Relaxed structures: Fm-3m PaAs(100) on P41212 Ti5Si4(001)

5 cells of PaAs(100) on 2 of Ti5Si4(001), with [031] along [110]; the film is strained by +3.6% and +3.6% in the plane and −1.0% along its normal. The learned potential PET-MAD placed the film on the substrate, for up to three pairs of terminations. DFT then relaxed up to 6 Å on each side of the interface, with the rest of the substrate held and the rest of the film rigid, and the same atoms of each slab alone.

The interface (20 As, 20 Pa, 32 Si and 40 Ti atoms), relaxed in r2SCAN+rVV10:
112
Lattice="6.6787 6.6787 0 -6.6787 6.6787 0 0 0 35.84" pbc="T T F"
Si -5.188 5.889 7.073
Si 1.491 5.889 7.073
Ti -0.103 0.994 7.382
Ti -0.103 7.673 7.382
Ti -3.391 4.314 7.457
Ti 3.288 4.314 7.457
Si 1.992 2.284 7.966
Si 1.992 8.963 7.966
Si -2.076 6.37 8.053
Si 4.603 6.37 8.053
Ti -0.01 4.422 8.589
Ti -0.01 11.101 8.589
Ti -2.178 2.222 8.861
Ti -2.178 8.901 8.861
Ti -4.351 6.715 9.418
Ti 2.328 6.715 9.418
Si 0.287 2.022 9.653
Si 0.287 8.701 9.653
Si -2.38 4.702 9.796
Si 4.299 4.702 9.796
Ti 2.348 3.311 10.377
Ti -1.004 6.71 10.436
Ti 5.675 6.71 10.436
Ti 2.348 9.99 10.377
Si 0.927 5.298 11.011
Si 0.927 11.976 11.011
Si -3.023 8.033 11.171
Si 3.656 8.033 11.171
Ti -1.04 3.318 11.537
Ti -1.04 9.996 11.537
Ti 1.143 1.149 11.938
Ti 1.143 7.827 11.938
Ti -3.357 5.646 12.321
Ti 3.322 5.646 12.321
Si 1.33 3.642 12.698
Si 1.33 10.321 12.698
Si -1.374 7.63 12.869
Si 5.304 7.63 12.869
Ti 0.036 5.694 13.403
Ti 0.002 12.346 13.427
Ti -3.388 9.006 13.497
Ti 3.315 9.024 13.474
Si -1.945 4.299 13.954
Si -1.981 10.961 14.053
Si -4.702 6.956 14.233
Si 2.025 6.959 14.188
Ti 0.036 9.002 14.543
Ti 0.027 2.316 14.569
Ti 2.184 4.463 14.995
Ti 2.187 11.15 14.992
Ti -2.318 6.643 15.353
Ti 4.339 6.613 15.445
Si -0.321 4.719 15.708
Si 2.402 8.613 15.84
Si -0.33 11.36 15.773
Si -4.339 8.617 15.897
Ti -2.304 3.302 16.238
Ti 1.086 6.598 16.541
Ti -2.374 9.987 16.459
Ti -5.608 6.552 16.692
Si -0.806 8.057 16.909
Si -0.872 1.347 17.125
Si -3.568 5.247 17.32
Ti 0.923 3.385 17.517
Si 2.891 5.199 17.503
Ti 1.08 9.988 17.535
Ti 5.381 5.555 18.023
Ti -1.102 5.661 18.026
Ti -3.185 7.692 18.086
Ti 3.417 7.798 18.097
Si -1.572 3.164 18.502
Si -1.258 9.636 18.649
Pa 1.254 6.612 19.974
As 2.306 9.25 20.012
As 0.208 4.036 20.093
As -4.843 7.002 20.058
Pa 3.02 3.081 20.196
As 4.1 5.802 20.226
As -1.454 7.612 20.163
Pa -0.792 1.29 20.296
Pa -2.796 5.01 20.292
Pa 0.186 11.258 20.388
Pa 0.026 4.076 22.987
Pa 3.99 5.445 23.02
Pa -5.315 6.773 22.983
As 1.318 6.775 22.951
Pa -1.367 8.049 23.003
Pa 2.608 9.464 22.965
As -1.379 1.439 23.086
As 2.684 2.751 23.05
As -2.65 5.401 23.099
As -0.066 10.739 23.128
As -0.032 4.072 25.841
As 3.976 5.407 25.841
As -5.375 6.743 25.841
As -1.367 8.079 25.841
As 2.64 9.415 25.841
Pa -1.368 1.405 25.922
Pa 2.639 2.741 25.922
Pa -2.704 5.412 25.922
Pa 1.303 6.748 25.922
Pa -0.033 10.755 25.922
Pa -0.062 4.066 28.558
Pa 3.946 5.402 28.558
Pa -5.404 6.738 28.558
Pa -1.397 8.073 28.558
Pa 2.61 9.409 28.558
As 2.6 2.723 28.874
As -2.743 5.394 28.874
As 1.264 6.73 28.874
As 5.272 8.066 28.874
As -0.071 10.737 28.874

The strained slab of Fm-3m PaAs(100) alone (20 As and 20 Pa atoms), relaxed in r2SCAN+rVV10:
40
Lattice="6.6787 6.6787 0 -6.6787 6.6787 0 0 0 22.4" pbc="T T F"
As -0.023 4.024 6.725
As 3.984 5.36 6.725
As -5.366 6.696 6.725
As -1.359 8.032 6.725
As 2.648 9.367 6.725
Pa 2.649 2.689 7.06
Pa -2.694 5.361 7.06
Pa 1.313 6.696 7.06
Pa 5.32 8.032 7.06
Pa -0.023 10.704 7.06
Pa -0.029 4.038 9.721
Pa 3.978 5.373 9.721
Pa -5.372 6.709 9.721
Pa -1.365 8.045 9.721
Pa 2.642 9.38 9.721
As -1.365 1.367 9.826
As 2.642 2.702 9.826
As -2.701 5.374 9.826
As 1.306 6.71 9.826
As -0.029 10.717 9.826
As -0.035 4.042 12.581
As 3.972 5.378 12.581
As -5.378 6.714 12.581
As -1.371 8.05 12.581
As 2.636 9.385 12.581
Pa -1.372 1.376 12.661
Pa 2.635 2.711 12.661
Pa -2.707 5.383 12.661
Pa 1.3 6.719 12.661
Pa -0.036 10.726 12.661
Pa -0.065 4.037 15.297
Pa 3.942 5.373 15.297
Pa -5.408 6.708 15.297
Pa -1.401 8.044 15.297
Pa 2.606 9.38 15.297
As 2.597 2.693 15.613
As -2.746 5.365 15.613
As 1.261 6.7 15.613
As 5.268 8.036 15.613
As -0.075 10.708 15.613

The interface (20 As, 20 Pa, 32 Si and 40 Ti atoms), relaxed in r2SCAN+rVV10:
112
Lattice="6.6787 6.6787 0 -6.6787 6.6787 0 0 0 35.84" pbc="T T F"
Si -1.523 2.876 7.061
Ti -3.345 7.693 7.149
Ti 3.333 7.693 7.149
Si -1.523 9.555 7.061
Si -5.164 5.889 7.44
Si 1.514 5.889 7.44
Ti -0.052 1.047 7.903
Ti -0.052 7.725 7.903
Ti -3.32 4.354 7.967
Ti 3.359 4.354 7.967
Si 1.943 2.44 8.617
Si 1.943 9.119 8.617
Si -1.94 6.331 8.686
Si 4.739 6.331 8.686
Ti -0.025 4.37 8.959
Ti -0.026 11.049 8.959
Ti -2.202 8.864 9.476
Ti 4.477 8.864 9.476
Ti -4.337 6.73 9.916
Ti 2.342 6.73 9.916
Si 0.281 2.024 10.241
Si 0.281 8.703 10.241
Si -2.374 4.701 10.378
Si 4.305 4.701 10.378
Ti 2.358 3.323 10.974
Ti -0.988 6.707 11.025
Ti 5.69 6.707 11.025
Ti 2.358 10.002 10.974
Si 0.943 5.302 11.551
Si 0.943 11.981 11.551
Si -3.032 8.018 11.744
Si 3.647 8.018 11.744
Ti -1.033 3.322 12.109
Ti -1.033 10.001 12.109
Ti 1.143 1.143 12.498
Ti 1.143 7.822 12.498
Ti -3.357 5.646 12.888
Ti 3.322 5.646 12.888
Si 1.337 3.66 13.28
Si 1.332 10.33 13.266
Si -1.381 7.631 13.451
Si 5.306 7.636 13.453
Ti 0.006 5.68 13.957
Ti -3.37 9.036 14.044
Ti 3.3 9.018 14.039
Ti 0.014 12.36 13.984
Si -1.983 4.271 14.629
Si -2.004 10.983 14.626
Si -4.665 6.989 14.719
Si 1.982 6.975 14.793
Ti 0.033 2.336 15.14
Ti 0.035 9.018 15.106
Ti 2.176 11.166 15.544
Ti 2.196 4.495 15.574
Ti -2.301 6.635 15.932
Ti 4.38 6.705 15.964
Si -0.317 4.74 16.264
Si -0.38 11.347 16.269
Si -4.293 8.614 16.444
Si 2.409 8.689 16.387
Ti -5.683 6.585 16.953
Ti -2.401 10.052 17.144
Ti -2.287 3.324 17.172
Ti 1.017 6.744 17.241
Si -0.93 8.158 17.52
Si -0.782 1.375 17.716
Ti 1.036 3.461 17.945
Si -3.704 5.358 17.877
Si 2.955 5.407 17.929
Ti 1.001 10.14 18.011
Ti -1.182 5.58 18.478
Ti 5.485 5.599 18.49
As -0.832 2.956 19.829
Pa -4.903 7.69 19.777
As 3.158 3.745 19.874
As 1.762 8.242 19.991
Pa 4.281 6.879 20.136
Pa -0.931 9.148 20.246
As 0.46 11.732 20.279
Pa -3.466 4.051 20.405
Pa 0.769 5.465 20.354
As -2.196 6.631 20.472
Pa 2.969 4.04 22.94
As -5.017 8.02 22.888
Pa -0.986 2.665 22.956
As 4.39 6.66 23.046
Pa 1.719 7.985 23.007
As -1.001 9.361 23.097
Pa 0.355 12.013 23.083
As -3.667 3.993 23.18
As 0.296 5.332 23.152
Pa -2.361 6.687 23.163
As -1.013 2.654 25.878
As 2.994 3.99 25.878
As -2.349 6.661 25.878
As 1.659 7.997 25.878
As 0.323 12.004 25.878
Pa -3.685 3.994 25.959
Pa 0.322 5.33 25.959
Pa 4.329 6.666 25.959
Pa -5.021 8.002 25.959
Pa -1.014 9.337 25.959
Pa -1.043 2.648 28.595
Pa 2.964 3.984 28.595
Pa -2.379 6.656 28.595
Pa 1.629 7.992 28.595
Pa 0.293 11.999 28.595
As -3.724 3.976 28.911
As 0.283 5.312 28.911
As 4.29 6.648 28.911
As -5.06 7.983 28.911
As -1.053 9.319 28.911

The interface (20 As, 20 Pa, 32 Si and 40 Ti atoms), relaxed in r2SCAN+rVV10:
112
Lattice="6.6787 6.6787 0 -6.6787 6.6787 0 0 0 35.84" pbc="T T F"
Ti 2.132 4.404 6.93
Ti 2.132 11.082 6.93
Si -0.348 4.856 7.389
Si -0.348 11.535 7.389
Ti -2.399 6.627 7.506
Ti 4.28 6.627 7.506
Si -4.144 8.606 7.707
Si 2.535 8.606 7.707
Ti -2.258 3.427 8.259
Ti -2.258 10.106 8.259
Ti -5.616 6.709 8.361
Ti 1.062 6.709 8.361
Si -0.939 1.372 8.977
Si -0.939 8.051 8.977
Si -3.679 5.273 9.112
Si 3 5.273 9.112
Ti 1.043 3.377 9.372
Ti 1.043 10.056 9.372
Ti -1.138 5.537 9.833
Ti -1.138 12.216 9.833
Ti -3.3 7.701 10.259
Ti 3.379 7.701 10.259
Si -1.327 3.057 10.61
Si -1.327 9.735 10.61
Si -5.309 5.729 10.786
Si 1.37 5.729 10.786
Ti -0.024 0.992 11.337
Ti -0.024 7.671 11.337
Ti -3.312 4.324 11.429
Ti 3.367 4.324 11.429
Si 1.964 2.391 11.932
Si 1.964 9.07 11.932
Si -2 6.374 12.109
Si 4.679 6.374 12.109
Ti -0.017 4.372 12.488
Ti -0.017 11.051 12.488
Ti -2.196 2.196 12.877
Ti -2.196 8.875 12.877
Ti -4.361 6.681 13.314
Ti 2.32 6.697 13.293
Si 0.327 1.995 13.636
Si 0.321 8.686 13.644
Si -2.371 4.713 13.811
Si 4.302 4.713 13.842
Ti 2.329 3.35 14.347
Ti -1.01 6.729 14.436
Ti 5.707 6.695 14.388
Ti 2.359 9.998 14.368
Si 0.942 5.353 14.996
Si 0.946 11.968 15.031
Si 3.643 8.007 15.164
Si -3.046 8.069 15.153
Ti -0.992 3.278 15.457
Ti -0.961 9.978 15.512
Ti 1.14 1.163 15.942
Ti 1.133 7.839 15.925
Ti -3.304 5.628 16.156
Ti 3.315 5.643 16.343
Si 1.332 3.746 16.641
Si 5.348 7.509 16.718
Si 1.517 10.37 16.765
Si -1.473 7.614 16.859
Ti 0.064 5.754 17.528
Ti -3.537 9.032 17.536
Ti 3.506 8.969 17.572
Ti 0.061 12.261 17.57
Si -1.885 4.328 17.821
Si -1.932 10.806 17.896
Ti -0.049 2.353 18.225
Si -4.521 6.822 18.159
Si 2.042 7.136 18.199
Ti 0.036 8.988 18.242
As 1.853 2.993 20.147
As 0.491 6.931 20.138
As -0.518 10.92 20.115
Pa 3.385 5.553 20.154
Pa -2.202 8.2 20.178
As 4.791 8.219 20.159
Pa 2.117 9.586 20.326
As -3.37 5.55 20.427
Pa -0.811 4.252 20.468
Pa -5.942 6.938 20.533
Pa 1.985 2.914 23.111
As 3.309 5.579 23.1
Pa 0.655 6.932 23.105
As -2.016 8.263 23.112
Pa 4.631 8.251 23.113
Pa -0.71 10.919 23.099
Pa -3.368 5.607 23.218
As 1.964 9.599 23.179
As -0.681 4.253 23.264
As -6.066 6.923 23.295
As 1.964 2.91 25.978
As -3.379 5.582 25.978
As 0.628 6.917 25.978
As 4.636 8.253 25.978
As -0.707 10.925 25.978
Pa -0.708 4.251 26.058
Pa 3.299 5.586 26.058
Pa -6.051 6.922 26.058
Pa -2.044 8.258 26.058
Pa 1.963 9.594 26.058
Pa 1.934 2.905 28.694
Pa -3.409 5.576 28.694
Pa 0.599 6.912 28.694
Pa 4.606 8.248 28.694
Pa -0.737 10.919 28.694
As -0.747 4.232 29.01
As 3.26 5.568 29.01
As -6.09 6.904 29.01
As -2.083 8.24 29.01
As 1.924 9.575 29.01
